Relaxed point defects in FeNi19O20 (C2/c)

Each is one defect in a periodic cell, named by the atoms that it adds and removes. Nearby atoms may have rearranged, and its site needn't be the most stable one. Unless it was free, the lattice is the bulk crystal's, which may come from another functional.

One Ni vacancy (Fe2Ni37O40, net moment 4 μB), relaxed in r2SCAN+U:
79
Lattice="-4.9105 -7.4236 0 0 14.8472 0 1.817 0 -10.0945" pbc="T T T"
Ni 1.803 11.92 -10.073
O 0.477 4.46 -9.457
O 0.471 7.418 -9.464
O 0.491 10.388 -9.457
O 0.385 -1.58 -9.422
O 0.414 1.559 -9.395
Ni -0.845 -0.025 -8.864
Ni -0.91 5.97 -8.86
Ni -0.877 8.885 -8.874
Ni -0.883 -2.992 -8.83
Ni -0.893 2.992 -8.836
O -2.239 -4.499 -8.185
O -2.219 -1.487 -8.19
O -2.211 1.478 -8.197
O -2.208 4.47 -8.198
O -2.184 7.454 -8.095
Fe 1.381 1.414 -7.692
Ni 1.348 4.461 -7.576
Ni 1.357 7.423 -7.578
Ni 1.356 10.391 -7.574
Ni 1.359 13.364 -7.62
O 0.044 0.025 -6.953
O 0.047 2.939 -6.94
O 0.017 5.93 -6.945
O 0.024 8.915 -6.938
O 0.014 11.877 -6.925
Ni -1.32 -1.489 -6.315
Ni -1.332 1.489 -6.311
Ni -1.322 4.458 -6.312
Ni -1.301 7.418 -6.289
Ni -1.311 10.391 -6.302
O -2.656 -2.967 -5.683
O -2.659 -0.005 -5.688
O -2.656 2.972 -5.676
O -2.665 5.939 -5.674
O -2.685 8.913 -5.701
Ni -3.998 4.456 -5.051
Ni 0.908 0 -5.047
Ni -4.001 1.487 -5.046
Ni 0.905 2.968 -5.044
Ni 0.908 5.937 -5.048
O -0.408 -1.489 -4.393
O -0.428 1.485 -4.421
O -0.438 4.452 -4.419
O -0.435 7.429 -4.406
O -0.438 10.391 -4.411
Ni -1.783 -2.968 -3.793
Ni -1.792 0.006 -3.806
Ni -1.771 2.965 -3.782
Ni -1.761 5.934 -3.784
Ni -1.773 8.912 -3.78
O -3.107 -4.453 -3.17
O -3.118 -1.492 -3.157
O -3.14 4.484 -3.155
O -3.111 1.493 -3.15
O -3.137 7.398 -3.142
Ni -4.452 -5.941 -2.475
Ni -4.45 -2.968 -2.521
Ni -4.451 0 -2.517
Ni -4.441 2.962 -2.518
Fe -4.475 6.009 -2.403
O -0.909 -0.03 -1.999
O -0.885 2.954 -1.896
O -0.882 5.945 -1.898
O -0.875 8.911 -1.905
O -0.854 11.922 -1.909
Ni -2.201 4.431 -1.259
Ni -2.21 10.415 -1.265
Ni -2.217 -1.462 -1.22
Ni -2.183 1.453 -1.234
Ni -2.249 7.448 -1.231
O -3.507 5.865 -0.7
O -3.478 9.003 -0.672
O -3.584 -2.965 -0.637
O -3.564 0.006 -0.63
O -3.57 2.963 -0.638
Ni -4.896 -4.496 -0.021
Ni -4.905 1.491 0
Ni -0.005 5.933 0
